Relaxed structures from a DFT study of trisilylamine adsorbed on amorphous Al2O3 with 7.2 OH per nm²

They can include metastable forms and reference structures, such as a clean host or a free molecule. Learned potentials proposed many of the starting structures, and made any amorphous part.

A slab (Al36H23NO61Si3), relaxed in r2SCAN+rVV10 with the first 52 atoms held:
124
Lattice="10.3634 0 0 -0.0736 10.699 0 0 0 33" pbc="T T F"
H 0.559 4.656 5
H 9.607 0.713 5.199
H 5.632 10.403 5.731
O 0.467 5.129 5.829
O 9.748 10.666 5.761
H 9.216 6.821 6.071
O 5.081 10.394 6.52
H 5.85 3.325 6.611
H 1.074 0.032 6.696
O 8.667 6.339 6.703
O 9.895 2.857 6.856
O 7.309 9.059 6.923
O 7.394 1.112 7.008
O 5.21 2.731 7.013
O 2.407 3.369 7.13
Al 9.449 4.684 7.081
Al 1.776 5.05 7.104
O 2.843 6.349 7.106
Al 8.641 10.293 7.097
O 1.708 0.529 7.281
Al 1.059 2.227 7.485
Al 5.694 1.061 7.626
O 7.882 4.029 7.639
O 9.609 8.793 7.656
Al 5.698 9.097 7.78
Al 8.473 2.212 7.85
Al 8.071 7.673 7.858
O 3.776 9.044 8.201
Al 3.864 3.176 8.336
O 0.419 4.942 8.326
O 9.387 0.712 8.424
Al 3.141 7.388 8.432
O 4.031 1.361 8.509
O 6.329 7.542 8.528
Al 2.936 10.63 8.5
O 5.972 10.427 8.972
Al 6.879 4.149 9.114
O 0.801 2.328 9.245
O 5.134 4.168 9.174
Al 10.305 8.272 9.16
O 1.593 7.613 9.329
O 9.011 7.104 9.36
O 7.605 2.534 9.503
O 2.728 4.054 9.619
Al 0.226 0.58 9.739
O 4.096 6.629 9.674
Al 0.954 4.024 9.782
O 1.936 10.629 9.955
O 7.274 5.504 10.122
Al 5.875 6.843 10.183
O 9.971 9.604 10.252
Al 4.009 4.947 10.604
Al 5.889 10.123 10.642
Al 8.893 5.934 10.7
O 10.051 4.537 10.954
Al 8.022 1.813 11.086
Al 1.985 7.266 11.082
O 9.754 1.333 11.219
O 6.367 8.448 11.193
O 4.387 10.534 11.5
O 6.898 0.55 11.572
O 2.475 5.649 11.568
O 5.233 5.969 11.621
O 0.259 7.418 11.656
Al 2.55 10.392 11.685
O 4.514 3.562 11.761
Al 10.091 9.122 11.899
O 2.731 8.531 12.062
O 7.64 3.118 12.182
O 2.3 1.432 12.299
O 8.602 5.921 12.508
O 0.881 10.218 12.535
Al 0.408 1.197 12.724
Al 3.487 2.583 12.818
Al 6.012 3.334 12.767
Al 9.662 4.353 12.807
Al 7.056 8.506 12.874
Al 5.328 0.225 13.049
O 8.807 8.614 12.956
Al 2.257 5.359 13.313
Al 5.121 6.141 13.327
O 0.289 2.903 13.399
O 5.071 1.91 13.492
O 0.536 5.504 13.513
Al 9.947 7.031 13.454
H 1.25 3.251 13.691
O 2.613 3.735 13.78
O 6.482 7.144 13.808
O 6.609 9.994 13.787
O 9.398 0.901 13.927
O 6.044 4.711 13.905
O 3.484 6.57 13.878
Al 2.832 8.335 13.937
O 3.872 9.984 13.907
Al 7.634 5.627 14.093
O 0.969 8.031 14.164
O 8.644 4.132 14.346
Al 8.03 10.654 14.66
Al 9.18 2.508 14.828
O 8.847 6.735 14.937
H 3.857 10.095 14.876
H 1.918 1.177 15.14
H 0.84 8.321 15.077
H 8.563 7.581 15.341
O 7.634 1.564 15.399
O 2.953 8.622 15.695
H 6.812 1.884 15.785
O 8.473 9.404 15.78
O 10.2 2.512 16.246
H 5.174 2.742 16.22
H 0.882 4.993 16.206
H 4.374 5.004 16.324
H 3.001 7.884 16.301
Si 2.357 1.418 16.543
H 3.689 0.747 16.646
H 8.919 9.62 16.599
N 2.667 3.069 16.961
Si 4.289 3.672 16.975
H 9.791 2.265 17.076
Si 1.497 4.299 17.359
H 1.45 0.732 17.49
H 2.34 5.334 18.045
H 4.843 3.798 18.349
H 0.506 3.875 18.374

A slab (Al36H23NO61Si3), relaxed in r2SCAN+rVV10 with the first 52 atoms held:
124
Lattice="10.3634 0 0 -0.0736 10.699 0 0 0 33" pbc="T T F"
H 0.559 4.656 5
H 9.607 0.713 5.199
H 5.632 10.403 5.731
O 0.467 5.129 5.829
O 9.748 10.666 5.761
H 9.216 6.821 6.071
O 5.081 10.394 6.52
H 5.85 3.325 6.611
H 1.074 0.032 6.696
O 8.667 6.339 6.703
O 9.895 2.857 6.856
O 7.309 9.059 6.923
O 7.394 1.112 7.008
O 5.21 2.731 7.013
O 2.407 3.369 7.13
Al 9.449 4.684 7.081
Al 1.776 5.05 7.104
O 2.843 6.349 7.106
Al 8.641 10.293 7.097
O 1.708 0.529 7.281
Al 1.059 2.227 7.485
Al 5.694 1.061 7.626
O 7.882 4.029 7.639
O 9.609 8.793 7.656
Al 5.698 9.097 7.78
Al 8.473 2.212 7.85
Al 8.071 7.673 7.858
O 3.776 9.044 8.201
Al 3.864 3.176 8.336
O 0.419 4.942 8.326
O 9.387 0.712 8.424
Al 3.141 7.388 8.432
O 4.031 1.361 8.509
O 6.329 7.542 8.528
Al 2.936 10.63 8.5
O 5.972 10.427 8.972
Al 6.879 4.149 9.114
O 0.801 2.328 9.245
O 5.134 4.168 9.174
Al 10.305 8.272 9.16
O 1.593 7.613 9.329
O 9.011 7.104 9.36
O 7.605 2.534 9.503
O 2.728 4.054 9.619
Al 0.226 0.58 9.739
O 4.096 6.629 9.674
Al 0.954 4.024 9.782
O 1.936 10.629 9.955
O 7.274 5.504 10.122
Al 5.875 6.843 10.183
O 9.971 9.604 10.252
Al 4.009 4.947 10.604
Al 5.891 10.124 10.643
Al 8.888 5.936 10.698
O 10.053 4.551 10.951
Al 8.018 1.813 11.087
Al 1.992 7.27 11.085
O 9.746 1.321 11.221
O 6.37 8.447 11.191
O 4.389 10.537 11.497
O 6.904 0.544 11.571
O 2.466 5.644 11.559
O 5.239 5.963 11.614
O 0.278 7.436 11.682
Al 2.553 10.392 11.698
O 4.501 3.573 11.782
Al 10.087 9.132 11.896
O 2.75 8.526 12.066
O 7.632 3.109 12.192
O 2.297 1.43 12.312
O 8.615 5.94 12.505
O 0.88 10.217 12.539
Al 0.405 1.198 12.723
Al 3.48 2.583 12.838
Al 6.007 3.332 12.782
Al 9.674 4.379 12.801
Al 7.06 8.515 12.871
O 8.811 8.631 12.964
Al 5.313 0.23 13.054
O 0.275 2.914 13.339
Al 2.262 5.346 13.302
Al 5.133 6.132 13.316
O 5.064 1.913 13.5
O 0.545 5.516 13.54
Al 9.976 7.058 13.474
H 1.237 3.248 13.661
O 2.583 3.722 13.795
O 6.485 7.148 13.796
O 6.592 9.995 13.786
O 6.053 4.715 13.914
O 3.496 6.536 13.857
Al 2.872 8.321 13.936
O 3.809 10.028 13.891
O 9.407 0.904 13.961
Al 7.641 5.651 14.086
O 1.019 8.041 14.216
O 8.648 4.16 14.337
Al 8.016 10.646 14.67
Al 9.135 2.524 14.796
O 8.855 6.758 14.939
H 3.821 10.186 14.853
H 0.898 8.229 15.162
H 8.561 7.608 15.339
O 7.612 1.578 15.36
H 1.623 1.111 15.502
O 3.183 8.471 15.685
O 8.399 9.389 15.795
H 6.9 1.826 15.951
O 10.161 2.67 16.213
H 3.347 7.66 16.166
H 4.552 0.387 16.299
H 0.118 3.557 16.394
H 9.02 9.561 16.507
Si 1.236 1.174 16.945
H 0.596 8.6 16.884
H 10.295 0.539 17.274
Si 3.99 0.083 17.66
H 1.721 2.376 17.661
N 2.214 10.602 17.655
Si 1.436 9.12 18.013
H 4.61 9.585 18.186
H 2.393 8.057 18.402
H 4.385 1.269 18.471
H 0.457 9.295 19.121

A slab (Al36H23NO61Si3), relaxed in r2SCAN+rVV10 with the first 52 atoms held:
124
Lattice="10.3634 0 0 -0.0736 10.699 0 0 0 33" pbc="T T F"
H 0.559 4.656 5
H 9.607 0.713 5.199
H 5.632 10.403 5.731
O 0.467 5.129 5.829
O 9.748 10.666 5.761
H 9.216 6.821 6.071
O 5.081 10.394 6.52
H 5.85 3.325 6.611
H 1.074 0.032 6.696
O 8.667 6.339 6.703
O 9.895 2.857 6.856
O 7.309 9.059 6.923
O 7.394 1.112 7.008
O 5.21 2.731 7.013
O 2.407 3.369 7.13
Al 9.449 4.684 7.081
Al 1.776 5.05 7.104
O 2.843 6.349 7.106
Al 8.641 10.293 7.097
O 1.708 0.529 7.281
Al 1.059 2.227 7.485
Al 5.694 1.061 7.626
O 7.882 4.029 7.639
O 9.609 8.793 7.656
Al 5.698 9.097 7.78
Al 8.473 2.212 7.85
Al 8.071 7.673 7.858
O 3.776 9.044 8.201
Al 3.864 3.176 8.336
O 0.419 4.942 8.326
O 9.387 0.712 8.424
Al 3.141 7.388 8.432
O 4.031 1.361 8.509
O 6.329 7.542 8.528
Al 2.936 10.63 8.5
O 5.972 10.427 8.972
Al 6.879 4.149 9.114
O 0.801 2.328 9.245
O 5.134 4.168 9.174
Al 10.305 8.272 9.16
O 1.593 7.613 9.329
O 9.011 7.104 9.36
O 7.605 2.534 9.503
O 2.728 4.054 9.619
Al 0.226 0.58 9.739
O 4.096 6.629 9.674
Al 0.954 4.024 9.782
O 1.936 10.629 9.955
O 7.274 5.504 10.122
Al 5.875 6.843 10.183
O 9.971 9.604 10.252
Al 4.009 4.947 10.604
Al 5.902 10.128 10.646
Al 8.887 5.942 10.721
O 10.035 4.539 10.948
Al 8.038 1.826 11.086
Al 1.988 7.26 11.077
O 9.757 1.329 11.205
O 6.372 8.447 11.201
O 4.398 10.535 11.504
O 6.893 0.578 11.579
O 2.472 5.641 11.563
O 5.237 5.969 11.614
O 0.261 7.413 11.65
Al 2.562 10.391 11.681
O 4.535 3.557 11.758
Al 10.101 9.118 11.898
O 2.744 8.527 12.049
O 7.705 3.139 12.21
O 2.317 1.43 12.326
O 8.588 5.932 12.54
O 0.896 10.218 12.52
Al 0.418 1.199 12.695
Al 3.509 2.591 12.831
Al 6.042 3.338 12.763
Al 9.555 4.348 12.813
Al 7.064 8.466 12.881
Al 5.353 0.226 13.048
O 8.81 8.637 12.959
O 0.257 2.91 13.345
Al 2.244 5.341 13.303
Al 5.134 6.134 13.311
Al 9.942 6.997 13.425
O 5.097 1.912 13.496
O 0.521 5.47 13.523
H 1.187 3.261 13.642
O 2.626 3.73 13.801
O 6.626 9.973 13.784
O 9.429 0.887 13.893
O 6.016 4.696 13.91
O 3.486 6.554 13.859
O 6.471 7.139 13.855
Al 2.846 8.319 13.916
O 3.892 9.978 13.909
O 0.987 8.017 14.135
O 8.636 4.123 14.44
Al 7.581 5.627 14.417
Al 8.083 10.613 14.608
Al 9.227 2.474 14.849
O 8.921 6.806 14.95
H 3.895 10.046 14.88
H 0.815 8.341 15.027
H 8.706 7.687 15.332
O 7.695 1.503 15.383
O 3.009 8.589 15.68
O 8.561 9.404 15.768
H 6.971 1.777 15.947
H 5.598 3.152 15.976
H 4.275 5.228 16.077
O 10.244 2.416 16.242
H 5.903 8.014 16.207
H 0.685 2.933 16.266
H 2.962 7.837 16.27
N 6.896 5.509 16.461
H 9.054 9.698 16.536
Si 5.435 4.477 16.601
H 9.518 5.201 17.05
Si 6.527 7.115 17.189
H 7.963 3.296 17.385
Si 8.185 4.753 17.471
H 7.8 7.638 17.729
H 5.235 4.253 18.058
H 5.592 6.866 18.317
H 7.921 5.171 18.873

A slab (Al36H23NO61Si3), relaxed in r2SCAN+rVV10 with the first 52 atoms held:
124
Lattice="10.3634 0 0 -0.0736 10.699 0 0 0 33" pbc="T T F"
H 0.559 4.656 5
H 9.607 0.713 5.199
H 5.632 10.403 5.731
O 0.467 5.129 5.829
O 9.748 10.666 5.761
H 9.216 6.821 6.071
O 5.081 10.394 6.52
H 5.85 3.325 6.611
H 1.074 0.032 6.696
O 8.667 6.339 6.703
O 9.895 2.857 6.856
O 7.309 9.059 6.923
O 7.394 1.112 7.008
O 5.21 2.731 7.013
O 2.407 3.369 7.13
Al 9.449 4.684 7.081
Al 1.776 5.05 7.104
O 2.843 6.349 7.106
Al 8.641 10.293 7.097
O 1.708 0.529 7.281
Al 1.059 2.227 7.485
Al 5.694 1.061 7.626
O 7.882 4.029 7.639
O 9.609 8.793 7.656
Al 5.698 9.097 7.78
Al 8.473 2.212 7.85
Al 8.071 7.673 7.858
O 3.776 9.044 8.201
Al 3.864 3.176 8.336
O 0.419 4.942 8.326
O 9.387 0.712 8.424
Al 3.141 7.388 8.432
O 4.031 1.361 8.509
O 6.329 7.542 8.528
Al 2.936 10.63 8.5
O 5.972 10.427 8.972
Al 6.879 4.149 9.114
O 0.801 2.328 9.245
O 5.134 4.168 9.174
Al 10.305 8.272 9.16
O 1.593 7.613 9.329
O 9.011 7.104 9.36
O 7.605 2.534 9.503
O 2.728 4.054 9.619
Al 0.226 0.58 9.739
O 4.096 6.629 9.674
Al 0.954 4.024 9.782
O 1.936 10.629 9.955
O 7.274 5.504 10.122
Al 5.875 6.843 10.183
O 9.971 9.604 10.252
Al 4.009 4.947 10.604
Al 5.893 10.121 10.642
Al 8.891 5.935 10.7
O 10.056 4.552 10.954
Al 8.014 1.819 11.088
Al 1.986 7.271 11.086
O 9.743 1.331 11.206
O 6.378 8.444 11.186
O 4.391 10.521 11.502
O 6.891 0.554 11.572
O 2.472 5.649 11.564
O 5.232 5.971 11.622
O 0.264 7.427 11.668
Al 2.553 10.395 11.697
O 4.511 3.566 11.768
Al 10.092 9.127 11.898
O 2.735 8.531 12.076
O 7.62 3.123 12.176
O 2.305 1.431 12.316
O 8.613 5.936 12.511
O 0.875 10.229 12.534
Al 0.397 1.212 12.705
Al 3.486 2.591 12.827
Al 6.005 3.333 12.783
Al 9.68 4.371 12.811
Al 7.059 8.499 12.866
Al 5.327 0.231 13.045
O 8.812 8.638 12.977
O 0.305 2.924 13.321
Al 2.268 5.353 13.306
Al 5.12 6.14 13.326
O 5.059 1.909 13.502
O 0.552 5.527 13.542
Al 9.958 7.046 13.472
H 1.24 3.251 13.655
O 2.626 3.742 13.797
O 6.483 7.143 13.803
O 6.6 9.983 13.769
O 9.396 0.926 13.907
O 6.037 4.714 13.919
O 3.481 6.571 13.872
Al 2.843 8.345 13.95
O 3.806 10.034 13.915
Al 7.635 5.626 14.09
O 0.968 8.072 14.199
O 8.646 4.134 14.33
Al 8.05 10.631 14.624
H 3.743 10.337 14.842
Al 9.136 2.503 14.857
O 8.846 6.733 14.941
H 0.69 8.613 14.951
H 8.575 7.581 15.349
O 7.607 1.519 15.353
O 3.076 8.503 15.725
O 8.586 9.394 15.731
H 1.281 10.594 15.669
H 6.91 1.747 15.977
H 2.819 7.733 16.235
H 5.632 9.251 16.154
O 10.117 2.503 16.261
H 3.214 2.811 16.375
H 0.22 3.292 16.534
H 8.642 9.608 16.663
H 5.508 2.232 16.791
N 3.739 0.276 16.888
Si 1.95 10.622 16.997
Si 4.101 1.951 17.191
Si 4.867 9.775 17.305
H 1.464 1.079 17.744
H 1.641 9.404 17.781
H 5.863 10.528 18.136
H 4.332 8.692 18.158
H 3.99 2.319 18.625
